Relaxed surfaces of NiPdSi (P-62m)

Miller indices refer to the conventional cell with roughly a = 6.1 Å, c = 3.5 Å. A slab's termination, or an adsorbate's site, needn't be the most stable one. Unless it was free, the lattice is the bulk crystal's, which may come from another functional.

A (11-21) slab (15 Ni, 15 Pd and 15 Si atoms), relaxed in r2SCAN with the first 15 atoms held:
45
Lattice="7.0105 0 0 -0.873 6.9559 0 0 0 24.6077" pbc="T T F"
Pd 3.686 0.991 10.356
Pd 0.524 3.781 10.356
Si 6.137 1.659 10.583
Si 0.882 6.296 10.583
Ni 2.847 3.226 11.741
Si 4.387 4.972 11.73
Pd 1.059 1.2 12.184
Ni 5.474 0.264 12.298
Ni -0.42 5.465 12.298
Pd 5.441 2.98 12.651
Pd 2.279 5.77 12.651
Si 3.51 1.329 12.878
Si 0.882 3.648 12.878
Si 0.004 0.005 14.025
Ni 4.601 5.215 14.036
Si 0.835 0.947 7.218
Ni 5.488 6.219 7.285
Pd 3.698 4.191 7.668
Ni 2.992 1.454 7.767
Ni 1.07 3.15 7.767
Pd 5.715 1.751 8.126
Si 6.108 4.227 8.139
Pd 1.025 5.888 8.126
Si 3.434 6.586 8.139
Si 2.645 2.998 9.427
Ni 1.09 1.235 9.484
Pd 5.451 6.178 9.917
Ni 4.858 3.479 10.012
Ni 2.847 5.254 10.012
Pd 2.806 3.18 14.471
Ni 2.204 0.507 14.607
Ni 0.228 2.25 14.607
Pd 4.911 0.83 14.87
Pd 0.212 4.976 14.87
Si 5.249 3.36 15.23
Si 2.68 5.626 15.23
Ni 0.196 0.222 16.387
Si 1.737 1.968 16.437
Ni 3.92 2.488 16.853
Ni 1.98 4.199 16.853
Pd 4.548 5.154 16.881
Pd 6.591 2.841 17.164
Pd 1.998 6.894 17.164
Si 5.195 0.686 17.366
Si 0.034 5.24 17.366

A (20-21) slab (30 Ni, 30 Pd and 30 Si atoms), relaxed in r2SCAN:
90
Lattice="6.07 0 0 0 17.5319 0 0 0 24.7967" pbc="T T F"
Ni 1.413 17.395 7.335
Si 3.076 3.846 7.946
Pd 1.118 14.816 7.929
Pd 4.195 6.112 7.985
Si 6.068 12.593 7.952
Si 6.043 1.403 8.146
Ni 5.297 3.576 8.234
Ni 2.259 7.99 8.223
Si 2.937 10.16 8.205
Ni 5.299 16.753 8.222
Pd 3.617 1.364 8.257
Pd 0.545 10.106 8.28
Ni 2.211 12.314 8.251
Si 0.067 7.596 8.432
Si 3.075 16.388 8.407
Pd 1.313 5.434 8.578
Pd 4.299 14.203 8.57
Ni 1.515 2.777 9.201
Ni 4.505 11.541 9.193
Pd 4.352 8.851 9.673
Pd 1.213 0.123 9.931
Si 6.053 15.425 9.919
Si 3.025 6.694 9.952
Ni 5.328 2.001 10.311
Si 0.04 4.218 10.266
Ni 5.344 6.393 10.307
Ni 2.283 10.759 10.347
Si 3.048 12.985 10.277
Ni 2.294 15.161 10.277
Pd 3.653 4.164 10.413
Pd 0.599 12.94 10.412
Si 3.032 1.743 10.619
Si 6.029 10.519 10.616
Pd 1.204 8.3 10.718
Pd 4.221 17.059 10.679
Ni 1.555 5.625 11.367
Ni 4.582 14.387 11.356
Si 0.015 0.698 12.017
Pd 1.233 2.952 11.985
Si 3.071 9.437 11.989
Pd 4.263 11.726 11.985
Ni 2.304 0.461 12.392
Ni 5.339 4.807 12.405
Si 0.015 7.012 12.412
Pd 3.649 7.012 12.412
Ni 5.316 9.212 12.361
Ni 2.281 13.588 12.436
Pd 0.614 15.788 12.385
Si 3.05 15.788 12.385
Pd 4.268 2.316 12.811
Si 3.05 4.57 12.78
Pd 1.228 11.074 12.812
Si 0.036 13.362 12.807
Ni 1.547 8.413 13.441
Ni 4.59 17.175 13.429
Pd 1.186 5.74 14.118
Pd 4.239 14.499 14.079
Si 6.067 3.525 14.178
Si 2.994 12.281 14.181
Pd 0.618 1.104 14.383
Pd 3.634 9.86 14.385
Ni 5.318 12.041 14.449
Si 3.075 1.05 14.531
Ni 2.293 3.267 14.485
Ni 5.329 7.639 14.52
Si 0.013 9.815 14.519
Ni 2.309 16.407 14.49
Si 6.06 16.106 14.845
Pd 4.248 5.145 14.866
Si 3.018 7.375 14.878
Pd 1.317 13.949 15.123
Ni 4.55 2.491 15.596
Ni 1.47 11.259 15.603
Pd 1.264 8.597 16.227
Pd 4.348 17.366 16.218
Si 0.04 6.411 16.389
Si 3.102 15.204 16.364
Pd 0.583 3.905 16.539
Ni 5.246 10.486 16.545
Pd 3.58 12.694 16.517
Ni 2.262 1.692 16.563
Ni 2.265 6.047 16.575
Si 5.972 12.639 16.592
Ni 5.294 14.81 16.574
Si 3.008 3.865 16.651
Si 3.033 10.207 16.845
Pd 1.16 16.688 16.811
Si 0.041 1.422 16.851
Pd 4.153 7.984 16.867
Ni 4.448 5.405 17.462

A (10-10) slab (9 Ni, 9 Pd and 9 Si atoms), relaxed in r2SCAN:
27
Lattice="3.5074 0 0 0 6.07 0 0 0 29.011" pbc="T T F"
Pd 1.754 1.559 7.294
Si 0 6.022 7.538
Ni 0 3.808 7.959
Si 1.754 3.037 9.202
Ni 0 1.528 9.285
Pd 1.754 5.458 9.264
Ni 0 3.824 10.577
Si 0 0.026 11.013
Pd 1.754 1.861 11.357
Pd 1.754 4.898 12.393
Si 0 3.075 12.753
Ni 0 0.81 13.181
Si 1.754 0.041 14.505
Pd 1.754 2.479 14.505
Ni 0 4.58 14.505
Ni 0 0.81 15.83
Si 0 3.075 16.258
Pd 1.754 4.898 16.618
Pd 1.754 1.861 17.654
Si 0 0.026 17.998
Ni 0 3.824 18.434
Ni 0 1.528 19.726
Pd 1.754 5.458 19.746
Si 1.754 3.037 19.808
Ni 0 3.808 21.052
Si 0 6.022 21.473
Pd 1.754 1.559 21.717

A (21-31) slab (18 Ni, 18 Pd and 18 Si atoms), relaxed in r2SCAN with the first 23 atoms held:
54
Lattice="7.0105 0 0 0.8818 9.2345 0 0 0 24.3725" pbc="T T F"
Pd 1.059 2.701 10.254
Pd 5.441 4.541 10.264
Si 0.882 5.245 10.317
Ni 5.474 1.823 10.598
Si 6.142 8.739 10.606
Si 3.51 2.999 10.894
Ni 0.453 0.123 11.034
Ni 4.601 7.05 11.05
Pd 3.152 0.506 11.299
Pd 2.813 5.198 11.983
Pd 7.196 7.038 11.993
Si 2.637 7.741 12.046
Si 7.015 2.001 12.334
Ni 7.229 4.32 12.326
Si 5.264 5.496 12.622
Ni 5.474 0.313 12.779
Ni 2.208 2.62 12.763
Pd 4.907 3.003 13.028
Pd 1.059 0.3 13.721
Pd 4.568 7.694 13.711
Si 3.51 1.004 13.775
Si 1.759 4.498 14.063
Ni 1.974 6.817 14.055
Si 2.52 3.692 7.26
Ni 2.713 5.945 7.307
Si 0.855 7.19 7.567
Ni 1.056 2.055 7.666
Ni 4.679 4.292 7.678
Pd 7.411 4.683 7.977
Pd 6.341 0.107 8.508
Si 6.041 2.616 8.451
Pd 3.608 2 8.64
Si 4.454 6.269 8.751
Ni 4.594 8.526 8.91
Si 1.727 0.419 9.037
Ni 6.559 6.855 9.339
Ni 2.862 4.579 9.382
Pd 2.317 7.243 9.608
Si 7.012 8.025 14.378
Ni 7.218 2.786 14.463
Ni 3.941 5.113 14.474
Pd 6.654 5.522 14.662
Pd 2.804 2.823 15.502
Si 5.17 3.379 15.517
Pd 5.48 0.951 15.551
Ni 2.87 0.094 15.755
Si 3.51 7.039 15.881
Si 0.93 1.272 16.126
Ni 1.972 5.377 16.2
Ni 5.7 7.682 16.171
Pd 1.371 8.088 16.39
Pd 7.163 3.531 16.871
Pd 4.785 5.259 16.93
Si 7.039 6.103 17.109
